Relaxed structures: I-42d CuGaSe2(101) on P2/c ZnWO4(010)

2 cells of CuGaSe2(101) on 3 of ZnWO4(010), with [11-1] along [101]; the film is strained by +2.9% and −3.7% in the plane and +0.8% along its normal. The learned potential PET-MAD placed the film on the substrate, for up to three pairs of terminations. DFT then relaxed up to 6 Å on each side of the interface, with the rest of the substrate held and the rest of the film rigid, and the same atoms of each slab alone.

The interface (20 Cu, 20 Ga, 96 O, 40 Se, 24 W and 24 Zn atoms), relaxed in r2SCAN+rVV10:
224
Lattice="-4.6198 4.9081 0 -9.3632 -4.9081 0 0 0 60.48" pbc="T T F"
O -10.543 -2.124 6.592
O -5.882 -2.124 6.592
O -12.794 -0.32 6.592
O -8.133 -0.32 6.592
O -3.472 -0.32 6.592
O -5.84 2.785 6.592
Zn -9.359 -3.673 7.127
Zn -9.318 1.235 7.127
Zn -4.657 1.235 7.127
W -11.669 -1.222 7.637
W -7.008 -1.222 7.637
W -2.347 -1.222 7.637
O -8.05 -2.722 8.165
O -10.622 0.275 8.165
O -5.961 0.275 8.165
O -1.3 0.275 8.165
O -8.009 2.186 8.165
O -3.348 2.187 8.165
O -10.658 -2.158 9.344
O -5.997 -2.158 9.344
O -12.673 -0.292 9.341
O -8.012 -0.292 9.341
O -3.351 -0.292 9.341
O -5.956 2.75 9.344
W -7.023 -3.68 9.813
W -6.982 1.228 9.813
W -2.321 1.228 9.813
Zn -9.334 -1.226 10.558
Zn -4.673 -1.226 10.558
Zn -4.631 3.682 10.558
O -8.217 -2.929 10.91
O -10.453 0.474 10.911
O -5.792 0.474 10.911
O -1.131 0.474 10.911
O -8.176 1.979 10.91
O -3.515 1.979 10.91
O -10.473 -1.978 12.287
O -5.811 -1.978 12.287
O -12.853 -0.476 12.287
O -8.192 -0.476 12.287
O -3.531 -0.476 12.287
O -5.77 2.93 12.287
Zn -9.353 -3.681 12.606
Zn -9.312 1.227 12.606
Zn -4.651 1.227 12.606
W -11.663 -1.227 13.398
W -7.002 -1.227 13.398
W -2.341 -1.227 13.398
O -8.029 -2.77 13.838
O -10.636 0.316 13.838
O -5.975 0.316 13.838
O -1.314 0.316 13.838
O -7.988 2.138 13.838
O -3.327 2.138 13.838
O -10.656 -2.138 15.037
O -5.995 -2.138 15.037
O -12.669 -0.316 15.037
O -8.008 -0.316 15.037
O -3.347 -0.316 15.037
O -5.954 2.77 15.037
W -7.022 -3.681 15.477
W -6.981 1.227 15.477
W -2.32 1.227 15.477
Zn -9.332 -1.227 16.269
Zn -4.671 -1.227 16.269
Zn -4.63 3.681 16.269
O -8.213 -2.93 16.588
O -10.452 0.476 16.588
O -5.791 0.476 16.588
O -1.13 0.476 16.588
O -8.171 1.978 16.588
O -3.511 1.978 16.588
O -10.473 -1.978 17.976
O -5.811 -1.978 17.976
O -12.853 -0.476 17.976
O -8.192 -0.476 17.976
O -3.531 -0.476 17.976
O -5.77 2.93 17.976
Zn -9.353 -3.681 18.295
Zn -9.312 1.227 18.295
Zn -4.651 1.227 18.295
W -11.663 -1.227 19.087
W -7.002 -1.227 19.087
W -2.341 -1.227 19.087
O -8.029 -2.77 19.527
O -10.636 0.316 19.527
O -5.975 0.316 19.527
O -1.314 0.316 19.527
O -7.988 2.138 19.527
O -3.327 2.138 19.527
O -10.656 -2.138 20.726
O -5.995 -2.138 20.726
O -12.669 -0.316 20.726
O -8.008 -0.316 20.726
O -3.347 -0.316 20.726
O -5.954 2.77 20.726
W -7.022 -3.681 21.166
W -6.981 1.227 21.166
W -2.32 1.227 21.166
Zn -9.332 -1.227 21.958
Zn -4.671 -1.227 21.958
Zn -4.63 3.681 21.958
O -8.213 -2.93 22.277
O -10.452 0.476 22.277
O -5.791 0.476 22.277
O -1.13 0.476 22.277
O -8.171 1.978 22.277
O -3.511 1.978 22.277
O -3.538 -0.493 23.648
O -5.773 2.92 23.644
O -10.454 -1.955 23.66
O -5.801 -1.99 23.689
O -12.846 -0.454 23.658
O -8.159 -0.469 23.713
Zn -9.339 -3.658 24.001
Zn -9.32 1.205 24.001
Zn -4.67 1.212 23.985
W -11.686 -1.25 24.76
W -6.966 -1.225 24.807
W -6.977 3.651 24.751
O -3.312 2.128 25.136
O -10.624 0.296 25.247
O -1.317 0.29 25.19
O -7.963 2.109 25.208
O -8.011 -2.752 25.252
O -5.931 0.293 25.269
O -10.645 -2.201 26.391
O -3.371 -0.374 26.396
O -12.678 -0.318 26.409
O -5.907 2.78 26.388
O -5.954 -2.176 26.462
O -7.936 -0.297 26.504
W -2.279 1.133 26.841
W -11.595 1.183 26.892
W -6.957 1.292 26.924
Zn -9.333 -1.253 27.416
Zn -4.614 3.703 27.605
Zn -4.722 -1.171 27.659
O -3.529 1.936 27.775
O -8.169 -2.872 27.973
O -10.479 0.323 27.976
O -1.217 0.354 28.03
O -8.089 2.136 27.968
O -5.769 0.626 28.107
Cu -5.123 1.856 29.697
Cu -7.927 -2.486 29.924
Se -5.736 -1.78 30.009
Se -3.439 3.489 29.969
Cu -2.68 1.546 31
Cu -9.334 1.361 31.129
Se -7.006 1.653 31.217
Se -9.628 -3.152 31.318
Ga -5.932 -0.394 31.927
Ga -13.036 -0.247 31.989
Se -3.631 0.172 32.601
Se -10.688 0.254 32.647
Ga -7.02 3.086 33.197
Ga -9.457 -1.711 33.25
Se -7.141 -1.258 33.846
Se -4.749 3.618 33.88
Cu -3.53 1.647 34.489
Cu -10.537 1.71 34.533
Se -10.624 -2.779 35.087
Se -8.252 2.13 35.087
Cu -9.409 -4.731 35.761
Cu -7.037 0.177 35.761
Se -11.752 0.7 36.322
Se -4.76 0.7 36.322
Ga -10.575 -1.293 36.992
Ga -3.584 -1.293 36.992
Se -8.262 -0.756 37.601
Se -5.891 4.152 37.601
Ga -7.08 -2.749 38.251
Ga -4.709 2.159 38.251
Se -11.754 -2.272 38.873
Se -4.762 -2.272 38.873
Cu -8.169 0.679 39.526
Cu -1.178 0.679 39.526
Se -8.251 -3.781 40.117
Se -5.88 1.127 40.117
Cu -11.656 -0.826 40.791
Cu -4.665 -0.826 40.791
Se -9.38 -0.302 41.352
Se -2.388 -0.302 41.352
Ga -8.203 -2.296 42.023
Ga -5.832 2.612 42.023
Se -5.89 -1.758 42.631
Se -3.518 3.15 42.631
Ga -9.328 1.156 43.281
Ga -2.337 1.156 43.281
Se -9.382 -3.275 43.903
Se -7.01 1.633 43.903
Cu -12.789 -0.324 44.557
Cu -5.797 -0.324 44.557
Se -10.499 0.124 45.147
Se -3.508 0.124 45.147
Cu -9.284 -1.828 45.821
Cu -6.913 3.08 45.821
Se -7.008 -1.305 46.382
Se -4.636 3.603 46.382
Ga -10.451 1.61 47.053
Ga -3.459 1.61 47.053
Se -10.509 -2.761 47.661
Se -8.138 2.147 47.661
Ga -9.328 -4.755 48.311
Ga -6.956 0.153 48.311
Se -11.645 0.65 48.931
Se -4.653 0.65 48.931
Cu -10.387 -1.289 49.575
Cu -3.396 -1.289 49.575
Se -8.106 -0.875 50.179
Se -5.734 4.033 50.179
Cu -7.045 -2.938 50.965
Cu -4.673 1.97 50.965
Se -11.69 -2.359 51.29
Se -4.699 -2.359 51.29
Ga -8.048 0.615 52.118
Ga -1.056 0.615 52.118
Ga -11.293 -0.478 52.67
Ga -4.301 -0.478 52.67
Se -8.228 -3.651 52.927
Se -5.856 1.257 52.927
Se -9.327 -0.322 53.888
Se -2.336 -0.322 53.888

The strained slab of I-42d CuGaSe2(101) alone (20 Cu, 20 Ga and 40 Se atoms), relaxed in r2SCAN+rVV10:
80
Lattice="-4.6198 4.9081 0 -9.3632 -4.9081 0 0 0 38.4" pbc="T T F"
Se -5.719 -1.504 7.135
Se -3.349 3.401 7.136
Cu -7.665 -2.416 7.777
Cu -5.298 2.494 7.776
Cu -9.686 1.606 8.442
Cu -2.688 1.605 8.442
Se -9.556 -3.271 8.704
Se -7.188 1.637 8.704
Ga -12.935 -0.413 9.245
Ga -5.943 -0.411 9.244
Se -10.641 0.189 10.003
Se -3.648 0.19 10.003
Ga -9.392 -1.788 10.623
Ga -7.022 3.12 10.623
Se -7.091 -1.284 11.23
Se -4.721 3.623 11.231
Cu -10.519 1.659 11.89
Cu -3.527 1.659 11.89
Se -10.604 -2.802 12.472
Se -8.232 2.106 12.472
Cu -9.389 -4.755 13.146
Cu -7.017 0.153 13.146
Se -11.732 0.676 13.707
Se -4.741 0.676 13.707
Ga -10.556 -1.317 14.378
Ga -3.564 -1.317 14.378
Se -8.243 -0.78 14.986
Se -5.871 4.128 14.986
Ga -7.061 -2.773 15.636
Ga -4.689 2.135 15.636
Se -11.734 -2.296 16.258
Se -4.742 -2.296 16.258
Cu -8.149 0.655 16.912
Cu -1.158 0.655 16.912
Se -8.232 -3.805 17.502
Se -5.86 1.103 17.502
Cu -11.637 -0.849 18.176
Cu -4.645 -0.849 18.176
Se -9.36 -0.326 18.737
Se -2.368 -0.326 18.737
Ga -8.184 -2.32 19.408
Ga -5.812 2.589 19.408
Se -5.87 -1.782 20.016
Se -3.499 3.126 20.016
Ga -9.308 1.132 20.667
Ga -2.317 1.132 20.667
Se -9.362 -3.299 21.288
Se -6.99 1.61 21.288
Cu -12.769 -0.348 21.942
Cu -5.777 -0.348 21.942
Se -10.479 0.1 22.532
Se -3.488 0.1 22.532
Cu -9.264 -1.852 23.206
Cu -6.893 3.056 23.206
Se -6.988 -1.329 23.767
Se -4.616 3.579 23.767
Ga -10.431 1.586 24.438
Ga -3.44 1.586 24.438
Se -10.49 -2.785 25.046
Se -8.118 2.123 25.046
Ga -9.308 -4.779 25.697
Ga -6.936 0.129 25.697
Se -11.625 0.626 26.317
Se -4.634 0.626 26.317
Cu -10.367 -1.313 26.96
Cu -3.376 -1.313 26.96
Se -8.086 -0.899 27.564
Se -5.714 4.009 27.564
Cu -7.025 -2.962 28.35
Cu -4.653 1.946 28.35
Se -11.671 -2.383 28.676
Se -4.679 -2.383 28.676
Ga -8.028 0.591 29.503
Ga -1.036 0.591 29.503
Ga -11.273 -0.502 30.055
Ga -4.282 -0.502 30.055
Se -8.208 -3.675 30.312
Se -5.836 1.234 30.312
Se -9.307 -0.346 31.273
Se -2.316 -0.346 31.273

The interface (20 Cu, 20 Ga, 96 O, 40 Se, 24 W and 24 Zn atoms), relaxed in r2SCAN+rVV10:
224
Lattice="-4.6198 4.9081 0 -9.3632 -4.9081 0 0 0 60.48" pbc="T T F"
O -10.543 -2.124 6.704
O -5.882 -2.124 6.704
O -12.794 -0.32 6.705
O -8.133 -0.32 6.705
O -3.472 -0.32 6.705
O -5.84 2.785 6.704
Zn -9.359 -3.673 7.24
Zn -9.318 1.235 7.24
Zn -4.657 1.235 7.24
W -11.669 -1.222 7.75
W -7.008 -1.222 7.75
W -2.347 -1.222 7.75
O -8.05 -2.722 8.277
O -10.622 0.275 8.277
O -5.961 0.275 8.277
O -1.3 0.275 8.277
O -8.009 2.186 8.277
O -3.348 2.187 8.277
O -10.658 -2.158 9.456
O -5.997 -2.158 9.456
O -12.673 -0.292 9.454
O -8.012 -0.292 9.454
O -3.351 -0.292 9.454
O -5.956 2.75 9.456
W -7.023 -3.68 9.926
W -6.982 1.228 9.926
W -2.321 1.228 9.926
Zn -9.334 -1.226 10.67
Zn -4.673 -1.226 10.67
Zn -4.631 3.682 10.67
O -8.217 -2.929 11.022
O -10.453 0.474 11.023
O -5.792 0.474 11.023
O -1.131 0.474 11.023
O -8.176 1.979 11.022
O -3.515 1.979 11.022
O -10.473 -1.978 12.399
O -5.811 -1.978 12.399
O -12.853 -0.476 12.399
O -8.192 -0.476 12.399
O -3.531 -0.476 12.399
O -5.77 2.93 12.399
Zn -9.353 -3.681 12.718
Zn -9.312 1.227 12.718
Zn -4.651 1.227 12.718
W -11.663 -1.227 13.51
W -7.002 -1.227 13.51
W -2.341 -1.227 13.51
O -8.029 -2.77 13.95
O -10.636 0.316 13.95
O -5.975 0.316 13.95
O -1.314 0.316 13.95
O -7.988 2.138 13.95
O -3.327 2.138 13.95
O -10.656 -2.138 15.149
O -5.995 -2.138 15.149
O -12.669 -0.316 15.149
O -8.008 -0.316 15.149
O -3.347 -0.316 15.149
O -5.954 2.77 15.149
W -7.022 -3.681 15.589
W -6.981 1.227 15.589
W -2.32 1.227 15.589
Zn -9.332 -1.227 16.381
Zn -4.671 -1.227 16.381
Zn -4.63 3.681 16.381
O -8.213 -2.93 16.7
O -10.452 0.476 16.7
O -5.791 0.476 16.7
O -1.13 0.476 16.7
O -8.171 1.978 16.7
O -3.511 1.978 16.7
O -10.473 -1.978 18.088
O -5.811 -1.978 18.088
O -12.853 -0.476 18.088
O -8.192 -0.476 18.088
O -3.531 -0.476 18.088
O -5.77 2.93 18.088
Zn -9.353 -3.681 18.407
Zn -9.312 1.227 18.407
Zn -4.651 1.227 18.407
W -11.663 -1.227 19.199
W -7.002 -1.227 19.199
W -2.341 -1.227 19.199
O -8.029 -2.77 19.639
O -10.636 0.316 19.639
O -5.975 0.316 19.639
O -1.314 0.316 19.639
O -7.988 2.138 19.639
O -3.327 2.138 19.639
O -10.656 -2.138 20.838
O -5.995 -2.138 20.838
O -12.669 -0.316 20.838
O -8.008 -0.316 20.838
O -3.347 -0.316 20.838
O -5.954 2.77 20.838
W -7.022 -3.681 21.278
W -6.981 1.227 21.278
W -2.32 1.227 21.278
Zn -9.332 -1.227 22.07
Zn -4.671 -1.227 22.07
Zn -4.63 3.681 22.07
O -8.213 -2.93 22.389
O -10.452 0.476 22.389
O -5.791 0.476 22.389
O -1.13 0.476 22.389
O -8.171 1.978 22.389
O -3.511 1.978 22.389
O -5.762 2.94 23.724
O -10.477 -1.987 23.807
O -5.833 -1.996 23.789
O -12.831 -0.462 23.822
O -8.212 -0.503 23.813
O -3.549 -0.463 23.756
Zn -9.325 -3.67 24.098
Zn -9.33 1.212 24.101
Zn -4.66 1.226 24.113
W -2.33 -1.22 24.834
W -11.656 -1.239 24.917
W -7.003 -1.243 24.909
O -7.971 2.143 25.25
O -5.988 0.293 25.317
O -1.327 0.329 25.264
O -8.019 -2.797 25.363
O -10.614 0.291 25.411
O -3.346 2.158 25.382
O -5.922 2.817 26.434
O -5.988 -2.186 26.55
O -3.376 -0.316 26.514
O -10.679 -2.128 26.581
O -12.631 -0.348 26.608
O -8.007 -0.297 26.594
W -11.632 1.203 27.043
W -2.285 1.162 26.97
W -7.024 1.315 26.951
Zn -9.339 -1.226 27.667
Zn -4.63 3.625 27.678
Zn -4.792 -1.108 27.752
O -1.031 0.433 27.918
O -8.231 -2.895 27.999
O -5.78 0.676 28.025
O -8.161 2.194 27.967
O -10.505 0.456 28.358
O -3.302 1.734 28.354
Se -6.442 -1.487 29.739
Se -4.972 3.397 30.046
Ga -10.164 1.314 30.286
Ga -3.238 1.829 30.341
Se -10.249 -2.63 30.672
Se -7.878 1.831 30.857
Ga -9.199 -4.639 31.527
Ga -6.542 0.003 31.605
Se -11.468 0.456 32.127
Se -4.204 0.467 32.136
Cu -3.151 -1.602 32.736
Cu -10.149 -1.486 32.781
Se -7.855 -1.026 33.391
Se -5.517 3.953 33.376
Cu -6.657 -2.99 34.026
Cu -4.3 1.97 34.006
Se -11.375 -2.424 34.607
Se -9.017 2.469 34.602
Ga -7.827 0.49 35.271
Ga -0.836 0.49 35.271
Se -7.886 -3.881 35.88
Se -5.514 1.027 35.88
Ga -11.323 -0.966 36.53
Ga -4.332 -0.966 36.53
Se -9.005 -0.489 37.152
Se -2.014 -0.489 37.152
Cu -7.793 -2.446 37.805
Cu -5.421 2.462 37.805
Se -5.503 -1.998 38.396
Se -3.131 2.91 38.396
Cu -8.908 0.957 39.07
Cu -1.916 0.957 39.07
Se -9.003 -3.428 39.63
Se -6.631 1.48 39.63
Ga -12.446 -0.513 40.301
Ga -5.455 -0.513 40.301
Se -10.133 0.024 40.91
Se -3.142 0.024 40.91
Ga -8.951 -1.969 41.56
Ga -6.58 2.939 41.56
Se -6.633 -1.492 42.182
Se -4.261 3.416 42.182
Cu -10.04 1.459 42.835
Cu -3.049 1.459 42.835
Se -10.122 -3.001 43.426
Se -7.751 1.907 43.426
Cu -13.527 -0.045 44.1
Cu -6.536 -0.045 44.1
Se -11.251 0.478 44.66
Se -4.259 0.478 44.66
Ga -10.074 -1.515 45.331
Ga -3.083 -1.515 45.331
Se -7.761 -0.978 45.94
Se -5.389 3.93 45.94
Ga -6.579 -2.972 46.59
Ga -4.207 1.936 46.59
Se -11.252 -2.494 47.212
Se -8.881 2.414 47.212
Cu -7.668 0.456 47.865
Cu -0.677 0.456 47.865
Se -7.75 -4.004 48.456
Se -5.378 0.904 48.456
Cu -11.141 -1.038 49.117
Cu -4.15 -1.037 49.117
Se -8.883 -0.516 49.697
Se -1.892 -0.516 49.697
Ga -7.728 -2.514 50.361
Ga -5.356 2.394 50.361
Se -5.387 -2.009 50.913
Se -3.015 2.899 50.913
Ga -8.892 0.876 51.706
Ga -1.901 0.876 51.706
Se -8.861 -3.639 52.203
Se -6.49 1.269 52.203
Cu -11.709 -0.443 52.522
Cu -4.717 -0.443 52.522
Cu -9.467 -1.671 53.112
Cu -7.095 3.237 53.112
Se -9.951 0.4 53.797
Se -2.959 0.399 53.797

The strained slab of I-42d CuGaSe2(101) alone (20 Cu, 20 Ga and 40 Se atoms), relaxed in r2SCAN+rVV10:
80
Lattice="-4.6198 4.9081 0 -9.3632 -4.9081 0 0 0 38.4" pbc="T T F"
Se -6.715 -1.478 7.111
Se -4.344 3.431 7.111
Se -10.176 -2.858 8.162
Se -7.805 2.049 8.162
Ga -10.154 1.834 8.296
Ga -3.162 1.837 8.297
Ga -13.733 0.039 8.936
Ga -6.743 0.038 8.936
Se -11.39 0.415 9.725
Se -4.399 0.414 9.726
Cu -10.152 -1.6 10.203
Cu -3.16 -1.601 10.203
Se -7.889 -0.991 10.845
Se -5.517 3.917 10.845
Cu -6.668 -2.929 11.54
Cu -4.297 1.979 11.54
Se -11.372 -2.451 12.1
Se -9.001 2.457 12.1
Ga -7.838 0.464 12.763
Ga -0.846 0.464 12.763
Se -7.896 -3.907 13.372
Se -5.525 1.001 13.372
Ga -11.334 -0.992 14.022
Ga -4.343 -0.992 14.022
Se -9.016 -0.515 14.644
Se -2.024 -0.515 14.644
Cu -7.803 -2.472 15.297
Cu -5.432 2.436 15.297
Se -5.514 -2.024 15.888
Se -3.142 2.884 15.888
Cu -8.919 0.932 16.562
Cu -1.927 0.932 16.562
Se -9.014 -3.453 17.122
Se -6.642 1.455 17.122
Ga -12.457 -0.538 17.793
Ga -5.465 -0.538 17.793
Se -10.144 -0.001 18.402
Se -3.152 -0.001 18.402
Ga -8.962 -1.995 19.052
Ga -6.59 2.913 19.052
Se -6.644 -1.517 19.674
Se -4.272 3.391 19.674
Cu -10.051 1.433 20.327
Cu -3.059 1.433 20.327
Se -10.133 -3.027 20.918
Se -7.761 1.881 20.918
Cu -13.538 -0.071 21.592
Cu -6.546 -0.071 21.592
Se -11.261 0.452 22.152
Se -4.27 0.452 22.152
Ga -10.085 -1.541 22.823
Ga -3.093 -1.541 22.823
Se -7.772 -1.004 23.432
Se -5.4 3.904 23.432
Ga -6.59 -2.998 24.082
Ga -4.218 1.911 24.082
Se -11.263 -2.52 24.704
Se -8.891 2.388 24.704
Cu -7.679 0.43 25.357
Cu -0.687 0.43 25.357
Se -7.761 -4.029 25.948
Se -5.389 0.879 25.948
Cu -11.152 -1.063 26.609
Cu -4.16 -1.063 26.609
Se -8.894 -0.542 27.189
Se -1.903 -0.542 27.189
Ga -7.739 -2.54 27.853
Ga -5.367 2.369 27.853
Se -5.397 -2.034 28.405
Se -3.026 2.874 28.405
Ga -8.903 0.851 29.198
Ga -1.911 0.851 29.198
Se -8.872 -3.665 29.695
Se -6.5 1.243 29.695
Cu -11.72 -0.469 30.014
Cu -4.728 -0.469 30.014
Cu -9.478 -1.697 30.604
Cu -7.106 3.211 30.604
Se -9.961 0.374 31.289
Se -2.97 0.374 31.289
